Relaxed point defects in Zr2CuGe4 (Cmcm)

Each is one defect in a periodic cell, named by the atoms that it adds and removes. Nearby atoms may have rearranged, and its site needn't be the most stable one. Unless it was free, the lattice is the bulk crystal's, which may come from another functional.

One interstitial He atom (Cu4Ge16HeZr8), relaxed in r2SCAN with the lattice free:
29
Lattice="0 0 -7.5898 3.8131 -0.0007 11.3847 1.9098 -16.9354 0" pbc="T T T"
Zr 1.9 -15.401 -6.647
Ge 1.903 -13.186 -4.827
Zr 1.899 -15.362 -2.852
He 1.899 -12.103 -2.852
Ge 1.898 -9.853 -2.852
Zr 1.899 -6.033 -2.852
Ge 3.806 -16.109 -0.955
Ge 1.901 -3.859 -0.957
Ge 1.903 -13.186 -0.878
Cu 1.898 -8.424 -0.911
Ge 3.732 -13.191 0.943
Ge 1.898 -10.057 0.943
Cu 3.762 -8.429 0.943
Zr 1.897 -6.025 0.943
Ge 1.904 -0.944 0.943
Ge 3.806 -16.109 2.84
Zr 3.804 -10.918 2.84
Cu 1.898 -8.424 2.796
Ge 3.805 -6.864 2.84
Ge 1.901 -3.859 2.842
Ge 3.876 -13.191 4.738
Cu 3.848 -8.43 4.738
Ge 3.801 -3.863 4.738
Ge 1.893 -0.945 4.738
Zr 3.804 -10.918 6.635
Ge 3.805 -6.864 6.635
Zr 3.805 -1.66 6.633
Ge 3.804 -3.863 8.532
Zr 3.805 -1.66 10.431
